Relaxed surfaces of TiMoC2 (R-3m)

Miller indices refer to the conventional cell with roughly a = 3.1 Å, c = 15.2 Å. A slab's termination, or an adsorbate's site, needn't be the most stable one. Unless it was free, the lattice is the bulk crystal's, which may come from another functional.

A (10-14) slab with MoTi beyond the crystal's formula (C18Mo10Ti10), relaxed in r2SCAN:
38
Lattice="6.1043 0 0 3.0521 6.1512 0 0 0 23.3851" pbc="T T F"
C 3.052 3.063 7.197
C 6.104 0.012 7.313
C 6.104 6.085 7.32
Ti 1.619 1.466 7.451
Ti 4.485 1.466 7.451
Mo 4.473 4.669 7.529
Mo 7.736 4.669 7.529
C 1.531 1.532 9.497
C 4.573 1.532 9.497
Mo 3.052 3.075 9.46
C 4.577 4.644 9.512
C 7.632 4.644 9.512
Ti 3.052 0.01 9.562
Ti 6.104 0.067 9.6
Mo 6.104 3.034 9.639
C 0 0 11.702
C 3.052 0.021 11.713
Mo 1.559 1.561 11.693
Mo 4.546 1.561 11.693
C 3.052 3.102 11.672
C 6.104 3.122 11.683
Ti 4.578 4.637 11.693
Ti 7.63 4.637 11.693
Mo 6.104 0.088 13.746
Ti 3.052 3.112 13.824
Ti 6.104 3.056 13.785
Mo 3.052 0.047 13.925
C 1.531 1.591 13.888
C 4.573 1.591 13.888
C 4.58 4.63 13.873
C 7.629 4.63 13.873
Ti 1.619 1.657 15.934
Ti 4.485 1.657 15.934
Mo 4.684 4.605 15.857
Mo 7.525 4.605 15.857
C 6.104 3.11 16.072
C 3.052 3.189 16.065
C 3.052 0.059 16.188
